Relaxed structures from a DFT study of these cases:
- a C dangling bond (backed by three Si) with added SH near the interface of SiO2 on the polar faces of 4H-SiC
- a C dangling bond (backed by three Si) near the interface of SiO2 on the polar faces of 4H-SiC

They can include metastable forms and reference structures, such as a clean host or a free molecule. Learned potentials proposed many of the starting structures, and made any amorphous part.

A periodic cell (C91H8O63SSi120, charge +1, net moment 1 μB), relaxed in HSE06:
283
Lattice="11.0972 0 0 -0.4268 11.089 0 -0.8096 0.6209 25.9901" pbc="T T T"
C 4.049 4.636 0.492
C 3.146 7.615 0.641
C 4.929 1.628 0.653
C 1.89 2.403 0.748
C 0.949 5.287 0.732
C 6.139 6.858 0.71
C 8.253 9.025 0.712
C 10.831 0.104 0.76
C 7.929 1.043 0.764
C 9.99 3.027 0.791
C 7.01 3.883 0.802
C 9.164 6.057 0.81
C 0.167 8.279 0.813
C 5.284 9.809 0.779
C 2.302 10.563 0.753
Si 2.74 5.85 1.191
Si 3.66 2.913 1.256
Si 5.726 5.131 1.313
Si 4.858 8.08 1.342
Si 7.01 10.318 1.285
Si 1.425 0.628 1.393
Si 6.58 2.173 1.395
Si 0.538 3.594 1.444
Si 8.713 4.312 1.408
Si 7.835 7.317 1.364
Si 1.877 8.812 1.357
Si 9.96 9.487 1.39
Si 4.022 11.037 1.37
Si 9.607 1.347 1.515
Si -0.255 6.584 1.456
C 2.734 5.837 3.129
C 3.606 2.897 3.164
C 5.709 5.109 3.204
C 7.86 7.315 3.24
C 4.861 8.069 3.22
C 1.889 8.804 3.236
C 7.015 10.308 3.197
C 4.019 11.032 3.242
C 1.452 0.672 3.256
C 9.584 1.381 3.341
C 6.573 2.15 3.263
C 0.6 3.602 3.285
C 8.72 4.351 3.272
C -0.239 6.566 3.298
C 9.983 9.518 3.263
Si 2.33 4.125 3.837
Si 4.433 6.341 3.836
Si 6.575 8.568 3.846
Si 6.154 0.423 3.877
Si 3.173 1.174 3.864
Si 0.188 1.885 3.939
Si 8.281 2.628 3.908
Si 5.296 3.388 3.865
Si 10.42 4.845 3.914
Si 7.421 5.592 3.867
Si 1.481 7.07 3.861
Si 9.563 7.802 3.901
Si 3.592 9.303 3.875
Si 0.601 10.021 3.889
Si 8.706 10.743 3.911
C 2.331 4.122 5.735
C 7.428 5.592 5.75
C 4.439 6.341 5.731
C 1.481 7.071 5.748
C 6.576 8.562 5.737
C 6.155 0.412 5.759
C 3.171 1.171 5.758
C 0.188 1.892 5.801
C 8.284 2.628 5.778
C 5.297 3.379 5.752
C 10.43 4.846 5.779
C 9.572 7.804 5.774
C 3.594 9.302 5.761
C 0.609 10.029 5.774
C 8.71 10.75 5.783
Si 1.47 0.665 6.413
Si 9.565 1.39 6.397
Si 6.572 2.134 6.388
Si 3.6 2.889 6.397
Si 0.628 3.625 6.391
Si 8.713 4.358 6.384
Si 5.716 5.11 6.37
Si 2.75 5.842 6.391
Si -0.228 6.577 6.38
Si 7.851 7.325 6.37
Si 4.872 8.065 6.378
Si 1.896 8.796 6.396
Si 9.998 9.529 6.407
Si 7.001 10.273 6.406
Si 4.024 11.023 6.399
C 5.716 5.112 8.245
C -0.221 6.581 8.248
C 7.852 7.332 8.238
C 1.47 0.669 8.293
C 9.567 1.389 8.26
C 6.571 2.125 8.262
C 3.603 2.884 8.286
C 0.636 3.627 8.26
C 8.721 4.356 8.252
C 2.749 5.84 8.28
C 4.877 8.064 8.266
C 1.897 8.796 8.279
C 10.002 9.534 8.283
C 7.004 10.279 8.289
C 4.024 11.02 8.287
Si 6.982 3.857 8.841
Si 9.153 6.115 8.829
Si 7.865 0.917 8.922
Si 4.873 1.651 8.946
Si 1.901 2.4 8.931
Si 10.031 3.104 8.854
Si 4.024 4.607 8.922
Si 1.044 5.345 8.917
Si 6.155 6.832 8.894
Si 3.18 7.565 8.921
Si 0.189 8.3 8.906
Si 8.287 9.045 8.909
Si 5.299 9.783 8.927
Si 2.323 10.522 8.921
Si -0.673 11.265 8.914
C 10.047 3.093 10.709
C 6.976 3.847 10.685
C 9.156 6.121 10.672
C 7.872 0.923 10.825
C 1.901 2.409 10.83
C 4.032 4.608 10.822
C 1.045 5.342 10.819
C 6.159 6.83 10.784
C 3.187 7.568 10.819
C 0.188 8.294 10.79
C 8.289 9.045 10.796
C 5.302 9.784 10.825
C 2.321 10.524 10.804
C -0.674 11.274 10.799
C 4.873 1.65 10.867
Si 8.726 4.354 11.093
Si 1.466 0.675 11.411
Si 5.765 5.092 11.39
Si -0.264 6.56 11.399
Si 7.876 7.299 11.39
Si 1.891 8.799 11.421
Si 10.008 9.542 11.398
Si 7.014 10.279 11.442
Si 9.581 1.426 11.457
Si 6.6 2.164 11.453
Si 3.595 2.9 11.502
Si 0.597 3.621 11.46
Si 2.759 5.843 11.454
Si 4.895 8.06 11.466
Si 4.016 10.998 11.483
C 8.735 4.337 12.814
C 1.473 0.677 13.265
C 5.814 5.08 13.265
C -0.289 6.53 13.296
C 7.897 7.268 13.281
C 1.875 8.795 13.293
C 10.013 9.557 13.263
C 7.017 10.279 13.326
C 9.58 1.453 13.428
C 6.617 2.177 13.38
C 0.56 3.625 13.408
C 2.782 5.859 13.354
C 4.916 8.055 13.403
C 4.017 10.98 13.402
C 3.579 2.921 13.458
Si 10.189 4.791 13.844
Si 7.635 5.435 13.79
Si 9.592 7.813 13.845
Si 8.352 2.881 13.873
Si 4.553 6.298 13.919
Si 1.418 7.07 13.893
Si 0.615 10.044 13.885
Si 8.726 10.775 13.926
Si 6.168 0.429 13.964
Si 3.158 1.146 13.962
Si 0.222 1.872 13.993
Si 5.345 3.414 13.958
Si 2.246 4.196 14.035
Si 6.662 8.526 13.96
Si 3.553 9.215 14.032
C 8.716 4.406 15.13
H 1.258 7.139 15.341
O 4.796 6.163 15.546
O 9.538 7.944 15.473
O 0.67 10.212 15.528
O 6.07 0.444 15.58
O 2.953 1.027 15.591
O 5.511 3.629 15.587
O 2.002 4.486 15.649
O 6.993 8.564 15.589
O 3.328 8.944 15.649
O 8.734 10.516 15.555
O 0.429 1.655 15.652
Si 8.489 9.007 16.121
Si 1.53 0.541 16.218
H 8.698 4.447 16.214
Si 5.191 4.917 16.513
Si 6.237 0.749 17.141
H 10.417 1.766 17.072
Si 2.41 5.144 17.077
O 2.448 6.757 17.081
Si 3.084 8.25 17.108
O 7.468 1.776 17.319
O 3.886 4.582 17.404
O 6.281 5.277 17.644
O 4.908 1.462 17.747
O 8.758 8.959 17.688
O 4.541 8.193 17.792
O 1.226 11.49 17.82
O 10.04 1.56 17.937
O 6.083 10.409 17.863
O 2.092 9.097 18.067
O 1.51 4.59 18.302
Si 8.629 2.167 18.368
O 8.736 3.79 18.494
Si 5.587 9.072 18.634
O 8.966 6.495 18.699
Si 8.398 7.997 18.927
Si 1.493 10.321 18.936
O 6.788 8.072 19.039
Si 4.577 2.221 19.139
Si 5.895 5.043 19.239
O 3.015 2.609 19.266
O 5.5 3.491 19.416
Si 8.712 5.085 19.463
Si 1.912 3.717 19.613
H 4.85 5.942 19.719
O 0.095 10.012 19.675
O 8.208 1.481 19.774
O 4.88 9.561 19.988
O 7.242 5.233 20.121
O 0.567 3.014 20.174
O 2.529 10.667 20.158
O 4.977 1.172 20.293
O 9.054 8.604 20.261
O 9.813 4.865 20.625
Si 4.077 10.77 20.663
O 2.466 4.689 20.826
Si -0.996 9.691 20.815
Si 8.711 1.18 21.267
Si -0.485 3.611 21.254
O 9.277 10.989 21.318
O 9.588 2.473 21.729
O 1.065 6.722 21.746
Si 1.694 5.279 22.114
O -0.258 9.008 22.095
O 7.385 0.946 22.191
O 4.546 10.682 22.22
O 0.46 4.239 22.453
Si 0.178 7.621 22.758
Si 5.663 11.534 23.039
O 9.963 6.75 23.207
O 2.576 5.503 23.471
O 5.276 1.595 23.81
O 8.813 4.434 24.127
O 1.112 7.857 24.068
O 4.095 3.685 24.238
O 2.716 1.495 24.346
O 9.523 1.908 24.288
O 5.123 5.978 24.314
O 3.899 8.125 24.291
O 6.648 8.248 24.292
O 2.326 10.056 24.329
O 6.207 10.679 24.292
O -0.013 11.315 24.336
O 8.746 10.267 24.365
Si 9.541 5.866 24.475
Si 3.724 5.184 24.587
H 1.681 4.131 24.717
Si 4.135 2.183 24.751
Si 5.307 7.506 24.836
Si 2.405 8.514 24.779
Si 7.306 9.655 24.846
Si 1.495 11.289 24.898
Si 9.588 11.575 24.884
S 0.773 3.201 25.038
Si 8.707 3.089 25.058
O -0.137 5.696 25.325
O 7.323 2.2 25.392
O 8.515 6.748 25.365
H 6.229 4.482 25.7
H -0.667 8.85 25.709
H 4.45 10.438 25.675

A periodic cell (C91H8O63SSi120, charge +2, net moment 2 μB), relaxed in HSE06:
283
Lattice="11.0972 0 0 -0.4268 11.089 0 -0.8096 0.6209 25.9901" pbc="T T T"
C 4.051 4.631 0.501
C 3.15 7.609 0.64
C 4.93 1.627 0.656
C 1.896 2.405 0.741
C 0.947 5.291 0.74
C 6.144 6.855 0.713
C 8.258 9.022 0.713
C 10.831 0.103 0.769
C 7.938 1.033 0.766
C 9.996 3.031 0.801
C 7.019 3.879 0.799
C 9.166 6.059 0.817
C 0.169 8.279 0.814
C 5.288 9.805 0.782
C 2.309 10.556 0.752
Si 2.742 5.845 1.191
Si 3.668 2.912 1.275
Si 5.729 5.128 1.307
Si 4.861 8.075 1.339
Si 7.015 10.311 1.287
Si 1.433 0.632 1.375
Si 6.585 2.169 1.386
Si 0.551 3.594 1.437
Si 8.717 4.315 1.413
Si 7.836 7.315 1.366
Si 1.882 8.807 1.353
Si 9.962 9.484 1.392
Si 4.027 11.035 1.368
Si 9.611 1.347 1.521
Si -0.251 6.584 1.459
C 2.738 5.834 3.135
C 1.458 0.674 3.247
C 3.614 2.896 3.178
C 5.716 5.106 3.206
C 7.864 7.313 3.245
C 4.865 8.066 3.222
C 1.894 8.801 3.235
C 7.021 10.305 3.203
C 4.024 11.03 3.243
C 9.59 1.381 3.348
C 6.582 2.148 3.26
C 0.607 3.601 3.285
C 8.725 4.35 3.279
C -0.236 6.565 3.303
C 9.987 9.517 3.267
Si 2.333 4.123 3.839
Si 4.439 6.337 3.833
Si 6.579 8.565 3.845
Si 6.159 0.423 3.873
Si 3.178 1.171 3.859
Si 0.195 1.885 3.936
Si 8.287 2.627 3.909
Si 5.305 3.386 3.863
Si 10.427 4.843 3.914
Si 7.425 5.591 3.868
Si 1.485 7.068 3.86
Si 9.568 7.8 3.9
Si 3.596 9.301 3.869
Si 0.608 10.021 3.879
Si 8.712 10.743 3.912
C 2.332 4.119 5.743
C 4.446 6.337 5.734
C 6.583 8.56 5.742
C 6.161 0.415 5.761
C 3.176 1.168 5.755
C 0.194 1.891 5.803
C 8.29 2.628 5.786
C 5.305 3.378 5.755
C 10.434 4.844 5.785
C 7.434 5.591 5.757
C 1.483 7.069 5.751
C 9.577 7.804 5.777
C 3.599 9.301 5.759
C 0.615 10.028 5.768
C 8.716 10.753 5.79
Si 1.477 0.663 6.403
Si 9.573 1.394 6.401
Si 6.578 2.135 6.388
Si 3.605 2.885 6.387
Si 0.628 3.621 6.396
Si 8.719 4.357 6.387
Si 5.723 5.106 6.369
Si 2.753 5.841 6.382
Si -0.226 6.575 6.38
Si 7.859 7.323 6.369
Si 4.875 8.064 6.367
Si 1.899 8.796 6.387
Si 10.006 9.529 6.398
Si 7.006 10.275 6.397
Si 4.029 11.023 6.391
C 7.863 7.329 8.249
C 1.478 0.665 8.287
C 9.576 1.397 8.277
C 6.579 2.13 8.273
C 3.609 2.878 8.281
C 0.632 3.621 8.278
C 8.725 4.357 8.266
C 5.723 5.105 8.256
C 2.75 5.84 8.274
C -0.223 6.577 8.258
C 4.878 8.066 8.258
C 1.9 8.794 8.276
C 10.012 9.533 8.279
C 7.009 10.281 8.283
C 4.031 11.022 8.285
Si 9.158 6.101 8.845
Si 7.87 0.917 8.917
Si 4.881 1.65 8.943
Si 1.909 2.392 8.919
Si 10.022 3.116 8.883
Si 7 3.857 8.856
Si 4.018 4.602 8.899
Si 1.047 5.345 8.911
Si 6.154 6.836 8.87
Si 3.182 7.565 8.907
Si 0.194 8.295 8.902
Si 8.296 9.054 8.885
Si 5.303 9.785 8.914
Si 2.33 10.519 8.912
Si -0.661 11.263 8.903
C 6.995 3.854 10.726
C 9.154 6.107 10.714
C 7.88 0.923 10.82
C 1.915 2.396 10.816
C 10.027 3.113 10.774
C 4.012 4.601 10.801
C 1.048 5.338 10.815
C 6.155 6.839 10.763
C 3.189 7.566 10.809
C 0.192 8.282 10.795
C 8.3 9.067 10.777
C 5.308 9.787 10.815
C 2.332 10.518 10.797
C -0.658 11.267 10.787
C 4.889 1.651 10.875
Si 8.719 4.364 11.217
Si 5.726 5.096 11.314
Si 7.875 7.34 11.316
Si 1.48 0.666 11.401
Si 9.595 1.4 11.445
Si 0.627 3.61 11.443
Si 2.753 5.848 11.441
Si -0.251 6.55 11.415
Si 4.888 8.071 11.448
Si 1.898 8.796 11.415
Si 10.023 9.539 11.388
Si 7.013 10.288 11.428
Si 6.616 2.155 11.466
Si 3.603 2.892 11.498
Si 4.022 10.996 11.479
C 8.69 4.387 13.041
C 5.74 5.101 13.207
C 7.878 7.339 13.234
C 1.493 0.663 13.254
C 2.772 5.862 13.342
C -0.279 6.499 13.33
C 1.88 8.791 13.286
C 10.024 9.532 13.255
C 7.019 10.292 13.312
C 9.615 1.403 13.378
C 6.656 2.171 13.409
C 0.615 3.592 13.35
Si 7.453 5.606 13.439
C 4.906 8.069 13.384
C 4.026 10.98 13.399
C 3.609 2.92 13.465
Si 9.606 7.799 13.843
Si 8.43 2.766 13.947
Si 10.312 4.726 13.907
Si 4.509 6.33 13.905
Si 1.426 7.076 13.903
Si 6.628 8.571 13.947
Si 0.626 10.037 13.88
Si 8.74 10.748 13.911
Si 6.17 0.426 13.972
Si 3.171 1.14 13.963
Si 0.246 1.852 13.978
Si 5.377 3.41 13.957
Si 2.266 4.189 14.021
Si 3.549 9.224 14.034
C 9.362 3.801 15.287
H 1.277 7.155 15.35
O 4.806 6.174 15.514
O 9.494 7.906 15.463
O 0.676 10.2 15.52
O 8.739 10.494 15.539
O 6.076 0.425 15.583
O 2.96 1.015 15.587
O 0.441 1.639 15.633
O 5.627 3.692 15.559
O 1.967 4.495 15.62
O 6.976 8.562 15.564
O 3.337 8.935 15.645
Si 8.469 8.994 16.119
Si 1.537 0.528 16.217
H 9.289 3.928 16.361
Si 5.205 4.943 16.503
Si 6.235 0.732 17.15
H 10.406 1.759 17.086
Si 2.406 5.132 17.057
O 2.467 6.744 17.066
Si 3.09 8.245 17.112
O 7.467 1.757 17.321
O 3.883 4.542 17.329
O 6.266 5.323 17.646
O 4.901 1.451 17.729
O 8.741 8.938 17.679
O 4.546 8.186 17.793
O 1.226 11.48 17.814
O 10.032 1.545 17.949
O 6.085 10.392 17.864
O 2.092 9.09 18.06
O 1.515 4.579 18.281
Si 8.618 2.15 18.383
O 8.717 3.777 18.493
Si 5.585 9.062 18.649
O 8.957 6.478 18.694
Si 8.394 7.982 18.933
Si 1.494 10.314 18.938
Si 4.572 2.217 19.122
O 6.785 8.062 19.052
O 3.012 2.607 19.246
Si 5.885 5.049 19.242
O 5.499 3.491 19.369
Si 8.701 5.073 19.468
Si 1.907 3.712 19.603
H 4.827 5.931 19.723
O 0.096 10.002 19.67
O 8.195 1.471 19.786
O 4.875 9.559 19.995
O 7.231 5.228 20.122
O 0.558 3.009 20.153
O 2.531 10.67 20.151
O 4.982 1.173 20.275
O 9.064 8.59 20.254
O 9.801 4.847 20.625
Si 4.076 10.777 20.664
O 2.459 4.685 20.808
Si -0.991 9.679 20.817
Si -0.482 3.599 21.248
Si 8.713 1.166 21.276
O 9.276 10.975 21.311
O 9.6 2.455 21.733
O 1.043 6.706 21.73
Si 1.698 5.274 22.109
O -0.252 9.003 22.097
O 7.396 0.939 22.211
O 4.539 10.703 22.22
O 0.467 4.223 22.443
Si 0.178 7.609 22.754
Si 5.663 11.535 23.049
O 9.953 6.755 23.206
O 2.606 5.531 23.428
O 5.299 1.603 23.828
O 8.812 4.441 24.135
O 1.116 7.833 24.063
O 4.1 3.68 24.23
O 2.737 1.463 24.333
O 9.627 1.974 24.321
O 5.109 5.966 24.334
O 3.907 8.13 24.293
O 6.653 8.239 24.295
O 2.309 10.034 24.318
O 6.188 10.661 24.296
O -0.009 11.337 24.344
O 8.728 10.308 24.361
H 0.055 2.727 24.518
Si 9.534 5.88 24.48
Si 3.695 5.169 24.579
Si 4.137 2.183 24.749
Si 5.309 7.495 24.835
Si 2.407 8.495 24.773
Si 7.301 9.652 24.846
Si 1.504 11.274 24.897
Si 9.595 11.582 24.902
S 1.107 3.418 25.035
Si 8.711 3.109 25.078
O -0.151 5.707 25.332
O 7.377 2.151 25.384
O 8.506 6.754 25.373
H 6.235 4.488 25.696
H -0.666 8.845 25.711
H 4.457 10.433 25.679
